Relaxed structures from a DFT study of interstitial F next to interstitial O in SiC (P63mc)

They can include metastable forms and reference structures, such as a clean host or a free molecule. Learned potentials proposed many of the starting structures, and made any amorphous part.

A periodic cell (C80FOSi80, charge -1), relaxed in r2SCAN:
162
Lattice="-6.1558 10.6621 0 7.6947 -2.6655 -10.0771 -12.3115 -5.3311 0" pbc="T T T"
Si 1.547 -2.674 -10.07
Si 4.617 -2.67 -10.076
Si -6.188 -0.026 -10.062
Si -3.073 -0.007 -10.075
Si 0.028 -0.026 -10.052
Si 1.525 2.66 -10.076
Si -3.075 5.366 -9.959
Si -4.667 2.6 -9.946
Si -1.489 2.602 -9.944
C -6.156 -5.33 -8.208
C -3.069 -5.334 -8.209
C -7.706 -2.664 -8.202
C -4.615 -2.657 -8.214
C -1.527 -2.662 -8.203
C 1.544 -2.659 -8.174
C 4.615 -2.662 -8.189
C -9.243 -0.003 -8.187
C -6.18 -0.006 -8.179
C -3.071 0.002 -8.187
C 0.014 -0.006 -8.161
C 3.073 0.002 -8.193
C -10.775 2.661 -8.198
C -7.695 2.656 -8.199
C 1.534 2.664 -8.179
C -6.141 5.33 -8.196
C -0.009 5.328 -8.182
C -4.646 2.643 -8.085
C -1.511 2.646 -8.081
C -3.076 5.391 -8.075
Si -4.615 -6.222 -7.583
Si 0.005 -3.555 -7.558
Si -6.161 -3.546 -7.596
Si -3.07 -3.547 -7.597
Si -7.706 -0.894 -7.553
Si -4.622 -0.871 -7.585
Si -1.535 -0.89 -7.554
Si 4.609 -0.89 -7.581
Si -9.237 1.777 -7.563
Si 3.077 1.776 -7.559
Si -7.678 4.433 -7.585
Si 1.531 4.442 -7.552
Si -0.006 7.109 -7.558
Si 1.542 -0.891 -7.542
Si -6.18 1.762 -7.513
Si -3.078 1.766 -7.512
Si 0.018 1.763 -7.505
Si -4.612 4.451 -7.519
Si -1.542 4.453 -7.515
Si -3.076 7.14 -7.502
C -7.719 -6.228 -5.707
C -9.233 -3.554 -5.662
C -6.162 -3.537 -5.723
C -3.071 -3.538 -5.724
C -10.775 -0.887 -5.655
C -7.701 -0.889 -5.66
C -1.54 -0.884 -5.658
C -4.62 -0.846 -5.715
C -12.318 1.78 -5.666
C -9.235 1.778 -5.671
C -10.772 4.445 -5.7
C -7.669 4.429 -5.709
C -6.156 7.109 -5.66
C 1.536 -0.888 -5.65
C -6.173 1.773 -5.633
C -3.077 1.78 -5.63
C 0.013 1.772 -5.624
C -4.616 4.446 -5.632
C -1.536 4.447 -5.628
C -3.079 7.13 -5.62
Si -6.192 -5.327 -5.134
Si -4.616 -2.619 -5.148
Si -9.195 5.334 -5.135
Si -10.764 -2.664 -5.024
Si -7.688 -2.665 -5.046
Si -1.545 -2.664 -5.045
Si -12.31 0.007 -5.026
Si -9.233 0.004 -5.035
Si -6.159 0 -5.034
Si -3.082 0.002 -5.034
Si 0.001 -0.004 -5.021
Si 3.077 -0.002 -5.039
Si -13.848 2.677 -5.023
Si -10.774 2.667 -5.047
Si -7.703 2.67 -5.027
Si -4.624 2.665 -5.021
Si -1.534 2.667 -5.018
Si -6.157 5.33 -5.033
Si -3.078 5.341 -5.019
Si -4.621 8.002 -5.019
C -4.616 -2.602 -3.331
C -12.399 5.352 -3.306
C -9.145 5.353 -3.307
C -7.689 -2.659 -3.152
C -10.772 2.637 -3.177
C -7.699 8.005 -3.151
C -9.24 -5.332 -3.15
C -10.765 -2.664 -3.141
C -12.311 -0.001 -3.142
C -9.227 -0.001 -3.148
C -6.155 0.001 -3.147
C -3.08 0.001 -3.146
C -0.004 -0.002 -3.138
C -13.843 2.675 -3.14
C -7.703 2.674 -3.144
C -4.619 2.667 -3.137
C -1.537 2.665 -3.136
C -6.154 5.332 -3.144
C -3.078 5.334 -3.136
C -4.627 7.998 -3.137
Si -10.772 6.201 -2.872
Si -10.772 -4.446 -2.519
Si -7.687 -4.439 -2.546
Si -12.308 -1.776 -2.517
Si -9.22 -1.774 -2.519
Si -6.125 -1.787 -2.54
Si -3.106 -1.79 -2.54
Si -13.849 0.9 -2.516
Si -10.767 0.89 -2.529
Si -7.688 0.898 -2.519
Si -4.618 0.887 -2.515
Si -1.544 0.885 -2.515
Si -15.387 3.55 -2.518
Si -12.286 3.596 -2.511
Si -9.256 3.597 -2.512
Si -6.165 3.553 -2.514
Si -3.079 3.555 -2.514
Si -7.702 6.225 -2.542
Si -4.621 6.218 -2.514
Si -6.165 8.883 -2.511
F -10.771 4.672 -1.815
O -10.772 6.841 -1.375
C -10.768 -4.451 -0.627
C -12.305 -1.781 -0.628
C -9.219 -1.785 -0.627
C -6.136 -1.774 -0.615
C -13.864 0.873 -0.624
C -10.765 0.881 -0.632
C -7.677 0.876 -0.621
C -4.614 0.888 -0.62
C -1.538 0.886 -0.624
C -15.405 3.544 -0.625
C -12.369 3.508 -0.578
C -9.172 3.511 -0.579
C -6.149 3.55 -0.618
C -3.078 3.548 -0.624
C -13.823 6.204 -0.63
C -7.723 6.207 -0.624
C -4.63 6.216 -0.621
C -9.246 8.89 -0.614
C -6.17 8.876 -0.619
C -10.772 6.193 -0.101
Si -10.763 -2.67 -0.014
Si -7.668 -2.672 -0.01
Si -12.31 0.001 -0.017
Si -9.222 -0.003 -0.011
Si -4.616 2.663 -0.002
Si -1.536 2.663 -0.012
Si -15.381 5.32 -0.01
Si -3.09 5.324 -0.008
Si -7.718 7.99 0.001
Si -4.631 7.992 0
Si -6.158 10.654 -0.005
